Relaxed structures from a DFT study of atomic I adsorbed on Ni/Si-terminated NiSi(111)

They can include metastable forms and reference structures, such as a clean host or a free molecule. Learned potentials proposed many of the starting structures, and made any amorphous part.

A slab (INi42Si48), relaxed in rev-vdW-DF2 with the first 51 atoms held:
91
Lattice="12.2077 0 0 -3.6401 9.4845 0 0 0 25" pbc="T T F"
Si 10.925 0.632 6
Si 5.643 3.794 6
Si 0.36 6.955 6
Ni 10.224 2.833 6.214
Ni 4.942 5.995 6.214
Ni -0.341 9.156 6.214
Si 5.426 0.475 6.349
Si 0.144 3.637 6.349
Si 7.069 6.798 6.349
Si 1.746 1.488 6.425
Si 8.671 4.65 6.425
Si 3.389 7.811 6.425
Ni 3.874 2.291 6.56
Ni -1.409 5.453 6.56
Ni 5.516 8.614 6.56
Si 8.455 1.331 6.774
Si 3.172 4.492 6.774
Si -2.11 7.654 6.774
Ni 6.365 2.25 7.511
Ni 1.083 5.412 7.511
Ni 8.008 8.573 7.511
Ni -0.119 1.743 7.78
Ni 6.806 4.905 7.78
Ni 1.523 8.066 7.78
Si 9.998 2.662 8.517
Si 4.716 5.824 8.517
Si -0.567 8.985 8.517
Ni 2.372 1.702 8.731
Ni 9.297 4.863 8.731
Ni 4.015 8.025 8.731
Si 6.102 0.357 8.942
Si 4.499 2.505 8.866
Si 0.82 3.518 8.942
Si -0.783 5.667 8.866
Si 7.745 6.68 8.942
Si 6.142 8.828 8.866
Ni 8.229 1.16 9.077
Ni 2.947 4.321 9.077
Ni -2.336 7.483 9.077
Si 0.603 0.2 9.291
Si 7.528 3.361 9.291
Si 2.246 6.522 9.291
Ni 10.721 1.119 10.028
Ni 5.438 4.28 10.028
Ni 0.156 7.441 10.028
Ni 4.236 0.612 10.296
Ni -1.046 3.773 10.296
Ni 5.879 6.934 10.296
Si 2.147 1.531 11.033
Si 9.072 4.692 11.033
Si 3.789 7.854 11.033
Ni 6.725 0.554 11.226
Ni 1.44 3.72 11.227
Ni 8.349 6.887 11.261
Si 8.861 1.353 11.409
Si 3.579 4.508 11.42
Si -1.708 7.662 11.416
Si 5.171 2.364 11.486
Si -0.111 5.529 11.497
Si 6.811 8.706 11.459
Ni 0.382 0.006 11.576
Ni 7.306 3.163 11.569
Ni 2.028 6.328 11.579
Si -0.316 2.228 11.793
Si 6.609 5.376 11.773
Si 1.325 8.546 11.794
Ni 9.768 3.141 12.546
Ni -0.798 9.458 12.54
Ni 4.477 6.298 12.59
Ni 4.928 8.955 12.828
Ni 3.283 2.603 12.851
Ni -2.004 5.777 12.864
Si 6.558 0.276 13.634
Si 1.276 3.456 13.634
Ni 5.726 2.515 13.714
Ni 0.44 5.69 13.724
Si 8.174 6.601 13.659
Ni 7.369 8.847 13.681
Si 0.935 0.042 13.933
Si 7.86 3.195 13.931
Si 9.506 1.234 14.024
Ni -0.495 1.865 13.984
Si 4.202 4.38 14.01
Ni 6.42 5.015 13.95
Si 2.571 6.383 13.958
Si -1.07 7.564 14.033
Ni 1.134 8.19 13.987
Si 4.201 0.906 14.235
Si -1.081 4.07 14.239
Si 5.803 7.286 14.226
I 5.239 7.209 16.662

A slab (INi42Si48), relaxed in rev-vdW-DF2 with the first 51 atoms held:
91
Lattice="12.2077 0 0 -3.6401 9.4845 0 0 0 25" pbc="T T F"
Si 10.925 0.632 6
Si 5.643 3.794 6
Si 0.36 6.955 6
Ni 10.224 2.833 6.214
Ni 4.942 5.995 6.214
Ni -0.341 9.156 6.214
Si 5.426 0.475 6.349
Si 0.144 3.637 6.349
Si 7.069 6.798 6.349
Si 1.746 1.488 6.425
Si 8.671 4.65 6.425
Si 3.389 7.811 6.425
Ni 3.874 2.291 6.56
Ni -1.409 5.453 6.56
Ni 5.516 8.614 6.56
Si 8.455 1.331 6.774
Si 3.172 4.492 6.774
Si -2.11 7.654 6.774
Ni 6.365 2.25 7.511
Ni 1.083 5.412 7.511
Ni 8.008 8.573 7.511
Ni -0.119 1.743 7.78
Ni 6.806 4.905 7.78
Ni 1.523 8.066 7.78
Si 9.998 2.662 8.517
Si 4.716 5.824 8.517
Si -0.567 8.985 8.517
Ni 2.372 1.702 8.731
Ni 9.297 4.863 8.731
Ni 4.015 8.025 8.731
Si 6.102 0.357 8.942
Si 4.499 2.505 8.866
Si 0.82 3.518 8.942
Si -0.783 5.667 8.866
Si 7.745 6.68 8.942
Si 6.142 8.828 8.866
Ni 8.229 1.16 9.077
Ni 2.947 4.321 9.077
Ni -2.336 7.483 9.077
Si 0.603 0.2 9.291
Si 7.528 3.361 9.291
Si 2.246 6.522 9.291
Ni 10.721 1.119 10.028
Ni 5.438 4.28 10.028
Ni 0.156 7.441 10.028
Ni 4.236 0.612 10.296
Ni -1.046 3.773 10.296
Ni 5.879 6.934 10.296
Si 2.147 1.531 11.033
Si 9.072 4.692 11.033
Si 3.789 7.854 11.033
Ni 6.723 0.558 11.229
Ni 1.451 3.725 11.182
Ni 8.366 6.895 11.245
Si 8.858 1.354 11.413
Si 3.58 4.51 11.405
Si -1.704 7.673 11.407
Si 5.169 2.368 11.486
Si -0.108 5.53 11.478
Si 6.812 8.698 11.453
Ni 0.383 0.038 11.606
Ni 7.3 3.169 11.571
Ni 2.021 6.328 11.583
Si -0.312 2.244 11.826
Si 6.603 5.386 11.793
Si 1.321 8.55 11.798
Ni 4.482 6.302 12.536
Ni 9.761 3.144 12.568
Ni -0.811 9.461 12.556
Ni 3.279 2.621 12.824
Ni -1.996 5.768 12.829
Ni 4.933 8.934 12.845
Si 1.314 3.561 13.548
Si 6.546 0.298 13.63
Si 8.184 6.564 13.637
Ni 5.703 2.526 13.724
Ni 0.443 5.719 13.724
Ni 7.346 8.808 13.676
Si 7.839 3.197 13.934
Si 2.59 6.396 13.945
Si 9.497 1.222 14.012
Si 4.193 4.412 14.031
Ni 6.409 5.015 13.983
Si -1.038 7.524 14.036
Ni 1.147 8.211 13.994
Si -2.714 9.277 13.988
Ni -0.491 1.87 14.05
Si 4.155 0.934 14.227
Si -1.083 4.109 14.218
Si 5.822 7.217 14.238
I 1.022 1.312 16.185

A slab (INi42Si48), relaxed in rev-vdW-DF2 with the first 51 atoms held:
91
Lattice="12.2077 0 0 -3.6401 9.4845 0 0 0 25" pbc="T T F"
Si 10.925 0.632 6
Si 5.643 3.794 6
Si 0.36 6.955 6
Ni 10.224 2.833 6.214
Ni 4.942 5.995 6.214
Ni -0.341 9.156 6.214
Si 5.426 0.475 6.349
Si 0.144 3.637 6.349
Si 7.069 6.798 6.349
Si 1.746 1.488 6.425
Si 8.671 4.65 6.425
Si 3.389 7.811 6.425
Ni 3.874 2.291 6.56
Ni -1.409 5.453 6.56
Ni 5.516 8.614 6.56
Si 8.455 1.331 6.774
Si 3.172 4.492 6.774
Si -2.11 7.654 6.774
Ni 6.365 2.25 7.511
Ni 1.083 5.412 7.511
Ni 8.008 8.573 7.511
Ni -0.119 1.743 7.78
Ni 6.806 4.905 7.78
Ni 1.523 8.066 7.78
Si 9.998 2.662 8.517
Si 4.716 5.824 8.517
Si -0.567 8.985 8.517
Ni 2.372 1.702 8.731
Ni 9.297 4.863 8.731
Ni 4.015 8.025 8.731
Si 6.102 0.357 8.942
Si 4.499 2.505 8.866
Si 0.82 3.518 8.942
Si -0.783 5.667 8.866
Si 7.745 6.68 8.942
Si 6.142 8.828 8.866
Ni 8.229 1.16 9.077
Ni 2.947 4.321 9.077
Ni -2.336 7.483 9.077
Si 0.603 0.2 9.291
Si 7.528 3.361 9.291
Si 2.246 6.522 9.291
Ni 10.721 1.119 10.028
Ni 5.438 4.28 10.028
Ni 0.156 7.441 10.028
Ni 4.236 0.612 10.296
Ni -1.046 3.773 10.296
Ni 5.879 6.934 10.296
Si 2.147 1.531 11.033
Si 9.072 4.692 11.033
Si 3.789 7.854 11.033
Ni 6.715 0.554 11.239
Ni 1.442 3.72 11.214
Ni 8.373 6.886 11.208
Si 8.858 1.341 11.415
Si 3.572 4.522 11.401
Si -1.7 7.678 11.411
Si 5.163 2.373 11.466
Si -0.111 5.525 11.498
Ni 2.02 6.317 11.54
Si 6.813 8.691 11.497
Ni 0.38 0.011 11.574
Ni 7.314 3.169 11.571
Si -0.31 2.23 11.795
Si 6.62 5.395 11.778
Si 1.304 8.54 11.805
Ni 9.775 3.141 12.538
Ni -0.82 9.481 12.561
Ni 4.433 6.27 12.669
Ni 3.289 2.657 12.862
Ni -1.995 5.784 12.855
Ni 4.917 8.937 12.861
Si 6.536 0.279 13.637
Si 1.28 3.489 13.63
Si 8.205 6.649 13.608
Ni 5.76 2.521 13.67
Ni 0.448 5.735 13.728
Ni 7.351 8.873 13.725
Si 2.519 6.634 13.846
Si 0.912 0.082 13.949
Si 7.882 3.196 13.95
Si 9.496 1.252 14.029
Ni -0.507 1.893 13.985
Ni 6.481 5.028 13.955
Si -1.124 7.581 14.037
Ni 1.041 8.298 14.019
Si 4.3 4.319 14.096
Si 4.173 1.003 14.233
Si -1.071 4.094 14.235
Si 5.867 7.239 14.262
I 3.61 4.644 16.534
